Relaxed crystal structures

Mg2SnO4 (P-3m1), relaxed in r2SCAN:
{"group": "P-3m1", "cell": {"a": 6.08, "c": 5.253}, "sites": [["Mg", "1a", 0, 0, 0], ["Mg", "3f", 0.5, 0, 0.5], ["Sn", "2d", "1/3", "2/3", 0.0411], ["O", "2d", "1/3", "2/3", 0.6746], ["O", "6i", 0.1736, 0.8264, 0.236]]}
